Relaxed structures: Fm-3m TiN(100) on Cmc21 WP2(021)

10 cells of TiN(100) on 4 of WP2(021), with [001] along [31-2]; the film is strained by +4.8% and +0.9% in the plane and −0.9% along its normal. The learned potential PET-MAD placed the film on the substrate, for up to three pairs of terminations. DFT then relaxed up to 6 Å on each side of the interface, with the rest of the substrate held and the rest of the film rigid, and the same atoms of each slab alone.

The interface (60 N, 64 P, 60 Ti and 32 W atoms), relaxed in r2SCAN+rVV10:
216
Lattice="4.7573 7.468 0 -7.9289 7.468 0 0 0 40.32" pbc="T T F"
P -4.76 6.01 6.721
P -1.588 6.01 6.721
P 1.583 6.01 6.721
P -3.174 13.478 6.721
W -3.174 4.342 7.594
W -0.002 4.342 7.594
W -4.76 11.81 7.594
W -1.588 11.81 7.594
P -0.003 1.899 8.052
W -6.344 7.408 8.057
W -3.172 7.408 8.057
W 0 7.408 8.057
W 3.171 7.408 8.057
P -4.76 9.367 8.052
P -1.589 9.367 8.052
P 1.583 9.367 8.052
P -1.588 4.339 9.386
P 1.584 4.339 9.386
P -3.174 11.807 9.386
P -0.002 11.807 9.386
P -4.756 6.474 9.621
P -1.584 6.474 9.621
P 1.587 6.474 9.621
P -3.17 13.942 9.621
P 0 1.845 10.284
P -4.757 9.313 10.284
P -1.586 9.313 10.284
P 1.586 9.313 10.284
W -6.343 7.594 11.151
W -3.171 7.594 11.151
W 0 7.594 11.151
W 3.172 7.594 11.151
W -1.586 3.274 11.61
W 1.586 3.274 11.61
W -3.171 10.742 11.61
W 0 10.742 11.61
P -3.172 5.167 11.929
P 0 5.167 11.929
P 3.172 5.167 11.929
P -1.586 12.635 11.929
P 0 0.172 13.054
P -4.757 7.64 13.054
P -1.586 7.64 13.054
P 1.586 7.64 13.054
P 0 2.312 13.255
P -4.757 9.78 13.255
P -1.586 9.78 13.255
P 1.586 9.78 13.255
P -3.172 5.124 14.078
P 0 5.124 14.078
P 3.172 5.124 14.078
P -1.586 12.592 14.078
W -1.586 3.379 14.848
W 1.586 3.379 14.848
W -3.172 10.847 14.848
W 0 10.847 14.848
W -4.757 6.586 15.319
W -1.586 6.586 15.319
W 1.586 6.586 15.319
W -3.172 14.054 15.319
P -6.347 8.479 15.648
P -3.174 8.48 15.642
P 0.001 8.479 15.647
P 3.173 8.481 15.657
P -3.171 3.498 16.743
P 0.005 3.497 16.76
P -4.758 10.962 16.765
P -1.592 10.964 16.75
P -3.171 5.63 16.947
P -1.588 13.097 16.95
P 0.012 5.636 16.965
P 3.178 5.632 16.986
P -6.353 8.412 17.806
P -3.18 8.426 17.796
P 0 8.438 17.804
P 3.174 8.436 17.817
W -4.744 6.657 18.579
W -1.565 6.683 18.593
W 1.596 6.715 18.634
W -3.188 14.149 18.634
W -4.77 9.888 19.041
W -1.624 9.936 19.01
W 1.57 9.973 19.011
W 0.021 2.475 19.052
P -1.585 4.309 19.205
P -0.015 11.753 19.211
P 1.583 4.284 19.345
P -3.209 11.741 19.314
P -6.283 6.686 20.52
P -3.135 6.83 20.518
P 0.007 7.029 20.542
P 3.172 7.122 20.546
P -6.334 8.925 20.693
P -3.187 9.03 20.701
P -0.045 9.234 20.719
P -1.617 1.916 20.771
Ti -1.981 3.127 23.134
N -3.976 4.276 23.078
N -0.973 4.978 23.109
Ti -2.929 6.067 23.105
Ti 3.149 7.436 23.106
N -2.219 11.035 23.127
Ti -1.207 12.895 23.117
N -0.219 2.108 23.249
N 2.015 5.723 23.174
Ti 0.104 6.791 23.152
N -4.627 7.27 23.19
N -1.599 8.003 23.193
Ti -6.352 8.56 23.173
N 1.432 8.727 23.209
Ti -3.307 9.22 23.203
Ti -0.285 9.955 23.151
N -5.207 10.293 23.202
N -2.94 13.933 23.2
Ti 0.914 3.954 23.275
Ti -4.095 12.058 23.268
N -2.141 3.149 25.18
N 0.877 3.925 25.225
Ti -3.966 4.284 25.212
Ti -1.012 5.028 25.239
N -2.801 6.136 25.177
N 0.207 6.877 25.209
Ti -4.609 7.243 25.218
N 3.23 7.622 25.199
Ti -1.6 7.994 25.215
N -6.417 8.395 25.228
Ti 1.429 8.761 25.209
N -3.398 9.136 25.235
N -0.388 9.882 25.198
Ti -2.181 11.003 25.249
N -4.06 12.103 25.221
N -1.052 12.869 25.173
Ti -2.831 14.079 25.244
Ti -0.374 1.935 25.252
Ti 2.057 5.85 25.271
Ti -5.244 10.172 25.285
N -0.315 2.04 27.332
Ti -2.109 3.199 27.303
Ti 0.888 3.944 27.304
N -3.972 4.274 27.32
N -0.968 5.018 27.329
N 2.044 5.768 27.34
Ti -2.828 6.1 27.3
Ti 0.175 6.837 27.301
N -4.613 7.261 27.33
Ti 3.204 7.584 27.317
N -1.593 8.008 27.33
Ti -6.402 8.42 27.318
N 1.426 8.754 27.33
Ti -3.361 9.18 27.306
Ti -0.357 9.915 27.301
N -5.23 10.253 27.348
N -2.217 11 27.334
Ti -4.066 12.089 27.303
Ti -1.075 12.818 27.301
N -2.872 13.979 27.329
Ti -0.326 2.034 29.412
N -2.146 3.155 29.388
N 0.867 3.902 29.388
Ti -3.974 4.274 29.412
Ti -0.961 5.021 29.412
Ti 2.052 5.768 29.412
N -2.78 6.142 29.388
N 0.233 6.889 29.388
Ti -4.608 7.261 29.412
N 3.246 7.636 29.388
Ti -1.595 8.008 29.412
N -6.428 8.383 29.388
Ti 1.418 8.755 29.412
N -3.415 9.13 29.388
N -0.402 9.876 29.388
Ti -5.242 10.248 29.412
Ti -2.229 10.995 29.412
N -4.049 12.117 29.388
N -1.036 12.864 29.388
Ti -2.864 13.982 29.412
N -0.323 2.035 31.496
Ti -2.148 3.155 31.476
Ti 0.865 3.901 31.476
N -3.97 4.275 31.496
N -0.957 5.022 31.496
N 2.056 5.769 31.496
Ti -2.783 6.142 31.476
Ti 0.23 6.888 31.476
N -4.604 7.262 31.496
Ti 3.243 7.635 31.476
N -1.591 8.009 31.496
Ti -6.43 8.382 31.476
N 1.422 8.756 31.496
Ti -3.417 9.129 31.476
Ti -0.404 9.876 31.476
N -5.239 10.249 31.496
N -2.226 10.996 31.496
Ti -4.051 12.116 31.476
Ti -1.038 12.863 31.476
N -2.86 13.983 31.496
Ti -0.323 2.033 33.45
Ti -3.97 4.274 33.45
Ti -0.957 5.02 33.45
Ti 2.056 5.767 33.45
Ti -4.605 7.261 33.45
Ti -1.592 8.008 33.45
Ti 1.421 8.754 33.45
Ti -5.239 10.248 33.45
Ti -2.226 10.995 33.45
Ti -2.86 13.982 33.45
N -2.143 3.157 33.607
N 0.87 3.904 33.607
N -2.777 6.144 33.607
N 0.236 6.891 33.607
N 3.248 7.638 33.607
N -6.425 8.385 33.607
N -3.412 9.132 33.607
N -0.399 9.878 33.607
N -4.046 12.119 33.607
N -1.033 12.866 33.607

The slab of Cmc21 WP2(021) alone (64 P and 32 W atoms), relaxed in r2SCAN+rVV10:
96
Lattice="4.7573 7.468 0 -7.9289 7.468 0 0 0 28" pbc="T T F"
P -4.76 6.01 6.883
P -1.588 6.01 6.883
P 1.583 6.01 6.883
P -3.174 13.478 6.883
W -3.174 4.342 7.756
W -0.002 4.342 7.756
W -4.76 11.81 7.756
W -1.588 11.81 7.756
P -0.003 1.899 8.214
W -6.344 7.408 8.219
W -3.172 7.408 8.219
W 0 7.408 8.219
W 3.171 7.408 8.219
P -4.76 9.367 8.214
P -1.589 9.367 8.214
P 1.583 9.367 8.214
P -1.588 4.339 9.548
P 1.584 4.339 9.548
P -3.174 11.807 9.548
P -0.002 11.807 9.548
P -4.756 6.474 9.783
P -1.584 6.474 9.783
P 1.587 6.474 9.783
P -3.17 13.942 9.783
P 0 1.845 10.446
P -4.757 9.313 10.446
P -1.586 9.313 10.446
P 1.586 9.313 10.446
W -6.343 7.594 11.313
W -3.171 7.594 11.313
W 0 7.594 11.313
W 3.172 7.594 11.313
W -1.586 3.274 11.773
W 1.586 3.274 11.773
W -3.171 10.742 11.773
W 0 10.742 11.773
P -3.172 5.167 12.091
P 0 5.167 12.091
P 3.172 5.167 12.091
P -1.586 12.635 12.091
P 0 0.172 13.216
P -4.757 7.64 13.216
P -1.586 7.64 13.216
P 1.586 7.64 13.216
P 0 2.312 13.417
P -4.757 9.78 13.417
P -1.586 9.78 13.417
P 1.586 9.78 13.417
P -3.172 5.124 14.24
P 0 5.124 14.24
P 3.172 5.124 14.24
P -1.586 12.592 14.24
W -1.586 3.379 15.011
W 1.586 3.379 15.011
W -3.172 10.847 15.011
W 0 10.847 15.011
W -4.757 6.586 15.481
W -1.586 6.586 15.481
W 1.586 6.586 15.481
W -3.172 14.054 15.481
P -6.344 8.482 15.801
P -3.172 8.482 15.805
P 0 8.482 15.786
P 3.171 8.482 15.79
P -3.169 3.478 16.925
P 0.004 3.48 16.926
P -4.756 10.946 16.928
P -1.586 10.946 16.927
P -3.175 5.619 17.106
P -0.006 5.619 17.108
P 3.175 5.618 17.106
P -1.581 13.086 17.109
P -0.002 8.407 17.943
P 3.174 8.408 17.947
P -6.346 8.404 17.962
P -3.182 8.404 17.965
W -4.756 6.687 18.762
W -1.581 6.698 18.755
W 1.588 6.71 18.752
W -3.173 14.166 18.758
W 0.01 2.46 19.232
W -4.75 9.928 19.237
W -1.576 9.92 19.233
W 1.595 9.931 19.232
P -1.589 4.279 19.388
P 1.579 4.284 19.393
P -3.176 11.743 19.395
P -0.003 11.742 19.39
P 3.169 7.314 20.529
P -0.007 7.351 20.514
P -6.343 7.232 20.565
P -3.174 7.196 20.585
P -1.575 2.005 21.078
P -6.331 9.405 21.06
P -3.155 9.383 21.055
P 0.016 9.502 21.087

The strained slab of Fm-3m TiN(100) alone (60 N and 60 Ti atoms), relaxed in r2SCAN+rVV10:
120
Lattice="4.7573 7.468 0 -7.9289 7.468 0 0 0 24" pbc="T T F"
N -0.306 2.057 6.759
N -3.952 4.298 6.758
N -0.94 5.044 6.758
N 2.073 5.791 6.758
N -4.587 7.284 6.758
N -1.574 8.031 6.759
N 1.439 8.778 6.759
N -5.221 10.271 6.759
N -2.209 11.018 6.759
N -2.843 14.005 6.759
Ti -2.129 3.177 6.91
Ti 0.884 3.923 6.909
Ti -2.765 6.163 6.91
Ti 0.248 6.91 6.909
Ti 3.261 7.657 6.909
Ti -6.412 8.404 6.909
Ti -3.399 9.15 6.91
Ti -0.385 9.897 6.909
Ti -4.032 12.138 6.91
Ti -1.02 12.884 6.909
Ti -0.305 2.057 8.903
N -2.129 3.177 8.861
N 0.883 3.924 8.862
Ti -3.955 4.296 8.903
Ti -0.938 5.045 8.903
Ti 2.071 5.79 8.903
N -2.764 6.164 8.862
N 0.249 6.911 8.862
Ti -4.59 7.283 8.903
N 3.262 7.658 8.862
Ti -1.573 8.032 8.903
N -6.412 8.404 8.862
Ti 1.437 8.777 8.903
N -3.398 9.151 8.861
N -0.385 9.898 8.862
Ti -5.224 10.27 8.903
Ti -2.207 11.019 8.903
N -4.032 12.138 8.861
N -1.019 12.885 8.862
Ti -2.842 14.007 8.903
Ti -2.129 3.178 10.947
Ti 0.884 3.924 10.948
Ti -2.763 6.165 10.948
Ti 0.248 6.91 10.948
Ti 3.262 7.658 10.948
Ti -6.412 8.404 10.948
Ti -3.398 9.152 10.948
Ti -0.386 9.897 10.947
Ti -4.032 12.139 10.947
Ti -1.019 12.885 10.948
N -0.306 2.057 10.985
N -3.953 4.297 10.985
N -0.94 5.044 10.985
N 2.073 5.791 10.985
N -4.588 7.284 10.985
N -1.574 8.031 10.985
N 1.438 8.778 10.985
N -5.221 10.272 10.985
N -2.209 11.018 10.985
N -2.843 14.006 10.985
N -2.127 3.178 13.034
N 0.886 3.925 13.034
N -2.762 6.165 13.034
N 0.251 6.912 13.034
N 3.264 7.659 13.034
N -6.409 8.406 13.034
N -3.396 9.152 13.034
N -0.383 9.899 13.034
N -4.03 12.14 13.034
N -1.017 12.886 13.034
Ti -0.308 2.057 13.058
Ti -3.955 4.297 13.058
Ti -0.942 5.044 13.058
Ti 2.071 5.79 13.058
Ti -4.589 7.284 13.058
Ti -1.576 8.031 13.058
Ti 1.437 8.778 13.058
Ti -5.224 10.271 13.058
Ti -2.211 11.018 13.058
Ti -2.845 14.005 13.058
N -0.304 2.058 15.142
Ti -2.13 3.177 15.122
Ti 0.883 3.924 15.122
N -3.951 4.298 15.142
N -0.938 5.045 15.142
N 2.075 5.792 15.142
Ti -2.764 6.165 15.122
Ti 0.249 6.911 15.122
N -4.586 7.285 15.142
Ti 3.262 7.658 15.122
N -1.573 8.032 15.142
Ti -6.411 8.405 15.122
N 1.44 8.779 15.142
Ti -3.398 9.152 15.122
Ti -0.385 9.899 15.122
N -5.22 10.272 15.142
N -2.207 11.019 15.142
Ti -4.032 12.139 15.122
Ti -1.02 12.886 15.122
N -2.841 14.006 15.142
Ti -0.304 2.056 17.097
Ti -3.952 4.296 17.097
Ti -0.939 5.043 17.097
Ti 2.074 5.79 17.097
Ti -4.586 7.284 17.097
Ti -1.573 8.03 17.097
Ti 1.44 8.777 17.097
Ti -5.22 10.271 17.097
Ti -2.207 11.018 17.097
Ti -2.842 14.005 17.097
N -2.124 3.18 17.253
N 0.889 3.927 17.253
N -2.759 6.167 17.253
N 0.254 6.914 17.253
N 3.267 7.661 17.253
N -6.406 8.408 17.253
N -3.393 9.154 17.253
N -0.38 9.901 17.253
N -4.027 12.142 17.253
N -1.014 12.888 17.253
